Relaxed surfaces of SiCo2Al2 (P-3m1)

Miller indices refer to the conventional cell with roughly a = 3.9 Å, c = 4.8 Å. A slab's termination, or an adsorbate's site, needn't be the most stable one. Unless it was free, the lattice is the bulk crystal's, which may come from another functional.

A (0001) slab (6 Al, 6 Co and 3 Si atoms), relaxed in r2SCAN:
15
Lattice="3.8604 0 0 -1.9302 3.3432 0 0 0 27.3236" pbc="T T F"
Al 0 2.229 7.033
Co 1.93 1.114 8.058
Si 0 0 8.72
Co 0 2.229 9.458
Al 1.93 1.114 10.483
Al 0 2.229 11.911
Co 1.93 1.114 12.994
Si 0 0 13.662
Co 0 2.229 14.33
Al 1.93 1.114 15.413
Al 0 2.229 16.841
Co 1.93 1.114 17.865
Si 0 0 18.604
Co 0 2.229 19.266
Al 1.93 1.114 20.291

A (01-11) slab (12 Al, 12 Co and 6 Si atoms), relaxed in r2SCAN:
30
Lattice="3.8604 0 0 -1.9302 5.9376 0 0 0 29.5535" pbc="T T F"
Al 1.93 3.335 7.121
Co 0 4.773 7.416
Si 0 0.041 7.85
Co 1.93 1.174 8.397
Al 0 2.675 8.7
Al 0 5.118 9.777
Co 0 0.701 10.108
Si 1.93 1.874 10.611
Co 0 3.07 11.17
Al 1.93 4.582 11.496
Al 0 1.066 12.54
Co 1.93 2.574 12.848
Si 0 3.764 13.401
Co 1.93 4.952 13.932
Al 1.93 0.522 14.259
Al 1.93 2.953 15.295
Co 0 4.46 15.622
Si 1.93 5.647 16.153
Co 1.93 0.9 16.706
Al 0 2.408 17.014
Al 0 4.83 18.057
Co 0 0.404 18.383
Si 1.93 1.6 18.943
Co 0 2.773 19.445
Al 1.93 4.294 19.776
Al 0 0.8 20.853
Co 1.93 2.3 21.157
Si 0 3.434 21.704
Co 1.93 4.639 22.138
Al 1.93 0.14 22.432

A (11-20) slab (12 Al, 12 Co and 6 Si atoms), relaxed in r2SCAN:
30
Lattice="4.907 0 0 0 6.6864 0 0 0 23.6709" pbc="T T F"
Al 1.774 2.222 6.983
Al 3.133 4.465 6.983
Si 0 0 7.051
Co 4.261 2.222 7.056
Co 0.646 4.465 7.056
Al 3.171 1.108 8.93
Si 0 3.343 8.933
Al 1.736 5.578 8.93
Co 0.697 1.119 8.957
Co 4.21 5.567 8.957
Si 0 0 10.865
Al 1.75 2.229 10.875
Co 4.234 2.228 10.866
Co 0.673 4.458 10.866
Al 3.157 4.457 10.875
Co 0.673 1.115 12.804
Al 3.157 1.114 12.796
Si 0 3.343 12.806
Al 1.75 5.573 12.796
Co 4.234 5.572 12.804
Si 0 0 14.738
Al 1.736 2.235 14.741
Co 4.21 2.224 14.713
Co 0.697 4.462 14.713
Al 3.171 4.451 14.741
Co 0.646 1.122 16.615
Si 0 3.343 16.62
Co 4.261 5.565 16.615
Al 3.133 1.122 16.688
Al 1.774 5.565 16.688

A (10-10) slab (10 Al, 10 Co and 5 Si atoms), relaxed in r2SCAN with the first 12 atoms held:
25
Lattice="3.8604 0 0 0 4.907 0 0 0 29.6215" pbc="T T F"
Co 0 0.678 11.468
Al 0 3.162 11.468
Al 1.93 1.745 12.582
Co 1.93 4.229 12.582
Si 0 0 13.696
Co 1.93 0.678 14.811
Al 1.93 3.162 14.811
Al 0 1.745 15.925
Co 0 4.229 15.925
Si 1.93 0 17.04
Co 0 0.678 18.154
Al 0 3.162 18.154
Si 0 0.375 7.158
Co 1.93 0.672 8.063
Al 1.93 3.133 8.121
Co 0 4.204 9.208
Al 0 1.749 9.304
Si 1.93 4.857 10.326
Al 1.93 1.741 19.287
Co 1.93 4.233 19.276
Si 0 4.904 20.354
Co 1.93 0.65 21.542
Al 1.93 3.144 21.508
Co 0 4.222 22.465
Al 0 1.74 22.562
